Relaxed structures from a DFT study of these cases:
- Ag in place of one Pt atom in the top plane of the Pt(111) surface
- Ag in place of one Pt atom 2.3 Å below the Pt(111) surface
- Ag in place of one Pt atom 4.6 Å below the Pt(111) surface

They can include metastable forms, forms that only their symmetry keeps from distorting, and reference structures, such as a clean host or a free molecule. Many lattices were held, and may come from another functional. Learned potentials proposed many of the starting structures, and made any amorphous part.

A slab (42 Pt atoms), relaxed in rev-vdW-DF2 with the first 14 atoms held:
42
Lattice="7.3901 0 0 -3.695 6.4 0 0 0 24.9" pbc="T T F"
Pt 4.223 0.61 5.5
Pt -0.528 1.524 5.5
Pt 2.111 2.438 5.5
Pt 4.751 3.352 5.5
Pt 0 4.267 5.5
Pt 2.639 5.181 5.5
Pt -2.112 6.095 5.5
Pt 5.807 0.305 7.781
Pt 1.056 1.219 7.781
Pt 3.695 2.133 7.781
Pt -1.056 3.048 7.781
Pt 1.584 3.962 7.781
Pt 4.223 4.876 7.781
Pt -0.528 5.79 7.781
Pt 0.001 0 10.057
Pt 2.64 0.914 10.056
Pt 5.28 1.828 10.056
Pt 0.528 2.742 10.056
Pt 3.169 3.657 10.056
Pt -1.582 4.571 10.056
Pt 1.057 5.485 10.056
Pt 4.227 0.609 12.328
Pt -0.525 1.523 12.329
Pt 2.115 2.438 12.327
Pt 4.754 3.352 12.328
Pt 0.003 4.266 12.327
Pt 2.643 5.18 12.328
Pt -2.108 6.095 12.328
Pt 5.813 0.305 14.605
Pt 1.062 1.22 14.605
Pt 3.701 2.134 14.604
Pt -1.049 3.049 14.604
Pt 1.59 3.962 14.604
Pt 4.229 4.877 14.605
Pt -0.522 5.791 14.604
Pt 0.009 0.003 16.913
Pt 2.649 0.917 16.911
Pt 5.287 1.831 16.911
Pt 0.536 2.746 16.911
Pt 3.176 3.66 16.911
Pt -1.575 4.574 16.911
Pt 1.065 5.488 16.911

A slab (1 Ag and 41 Pt atoms), relaxed in rev-vdW-DF2 with the first 14 atoms held:
42
Lattice="7.3901 0 0 -3.695 6.4 0 0 0 24.9" pbc="T T F"
Pt 4.223 0.61 5.5
Pt -0.528 1.524 5.5
Pt 2.111 2.438 5.5
Pt 4.751 3.352 5.5
Pt 0 4.267 5.5
Pt 2.639 5.181 5.5
Pt -2.112 6.095 5.5
Pt 5.807 0.305 7.781
Pt 1.056 1.219 7.781
Pt 3.695 2.133 7.781
Pt -1.056 3.048 7.781
Pt 1.584 3.962 7.781
Pt 4.223 4.876 7.781
Pt -0.528 5.79 7.781
Pt 2.642 0.911 10.047
Pt 0.528 2.748 10.046
Pt 3.69 6.399 10.046
Pt 5.275 1.827 10.055
Pt 3.167 3.661 10.055
Pt -1.581 4.57 10.055
Pt 1.055 5.486 10.069
Pt 4.22 0.606 12.345
Pt -0.534 1.52 12.307
Pt 2.109 2.445 12.307
Pt 4.749 3.353 12.321
Pt 0.003 4.268 12.345
Pt 2.634 5.185 12.345
Pt -2.107 6.094 12.307
Pt 5.79 0.288 14.65
Pt 1.051 1.22 14.552
Pt 3.684 2.136 14.582
Pt -1.057 3.042 14.582
Pt 4.224 4.883 14.583
Pt -0.511 5.79 14.65
Pt 1.57 3.981 14.65
Pt 2.614 0.952 16.878
Pt 5.276 1.854 16.881
Pt 0.496 2.713 16.879
Pt 3.176 3.642 16.881
Pt -1.615 4.566 16.881
Pt -3.665 6.398 16.879
Ag 1.048 5.487 17.203

A slab (1 Ag and 41 Pt atoms), relaxed in rev-vdW-DF2 with the first 14 atoms held:
42
Lattice="7.3901 0 0 -3.695 6.4 0 0 0 24.9" pbc="T T F"
Pt 4.223 0.61 5.5
Pt -0.528 1.524 5.5
Pt 2.111 2.438 5.5
Pt 4.751 3.352 5.5
Pt 0 4.267 5.5
Pt 2.639 5.181 5.5
Pt -2.112 6.095 5.5
Pt 5.807 0.305 7.781
Pt 1.056 1.219 7.781
Pt 3.695 2.133 7.781
Pt -1.056 3.048 7.781
Pt 1.584 3.962 7.781
Pt 4.223 4.876 7.781
Pt -0.528 5.79 7.781
Pt 2.645 0.923 10.047
Pt 5.282 1.817 10.047
Pt 1.043 5.488 10.047
Pt 0.527 2.743 10.059
Pt 3.165 3.661 10.063
Pt -1.587 4.569 10.063
Pt -3.692 6.399 10.062
Pt 4.221 0.61 12.338
Pt -0.531 1.524 12.331
Pt 2.109 2.437 12.331
Pt 4.743 3.351 12.328
Pt -0.001 4.267 12.33
Pt 2.638 5.186 12.327
Pt -2.11 6.091 12.327
Pt 5.817 0.328 14.608
Pt 1.075 1.215 14.596
Pt 3.663 2.133 14.608
Pt -1.075 3.029 14.596
Pt 1.571 3.984 14.596
Ag 4.218 4.875 14.639
Pt -0.519 5.765 14.608
Pt -0.005 0.01 16.932
Pt 2.624 0.896 16.901
Pt 5.262 1.844 16.901
Pt 0.522 2.742 16.886
Pt 3.152 3.65 16.933
Pt -1.58 4.564 16.932
Pt 1.069 5.485 16.901

A slab (1 Ag and 41 Pt atoms), relaxed in rev-vdW-DF2 with the first 14 atoms held:
42
Lattice="7.3901 0 0 -3.695 6.4 0 0 0 24.9" pbc="T T F"
Pt 4.223 0.61 5.5
Pt -0.528 1.524 5.5
Pt 2.111 2.438 5.5
Pt 4.751 3.352 5.5
Pt 0 4.267 5.5
Pt 2.639 5.181 5.5
Pt -2.112 6.095 5.5
Pt 5.807 0.305 7.781
Pt 1.056 1.219 7.781
Pt 3.695 2.133 7.781
Pt -1.056 3.048 7.781
Pt 1.584 3.962 7.781
Pt 4.223 4.876 7.781
Pt -0.528 5.79 7.781
Pt 2.641 0.919 10.064
Pt 5.278 1.824 10.051
Pt 0.523 2.742 10.064
Pt 3.164 3.66 10.051
Pt -1.58 4.573 10.051
Pt 1.056 5.485 10.069
Pt -3.692 6.396 10.063
Pt 4.207 0.612 12.337
Pt -0.537 1.508 12.332
Pt 2.103 2.455 12.332
Ag 4.751 3.353 12.333
Pt 0.008 4.251 12.337
Pt 2.651 5.196 12.337
Pt -2.091 6.095 12.332
Pt 5.809 0.309 14.607
Pt 1.057 1.221 14.609
Pt 3.692 2.13 14.616
Pt -1.047 3.048 14.616
Pt 1.587 3.962 14.607
Pt 4.223 4.885 14.616
Pt -0.529 5.792 14.607
Pt -0.005 0.024 16.934
Pt 2.628 0.9 16.935
Pt 5.28 1.835 16.907
Pt 0.553 2.743 16.935
Pt 3.174 3.66 16.907
Pt -1.583 4.572 16.907
Pt 1.059 5.489 16.905
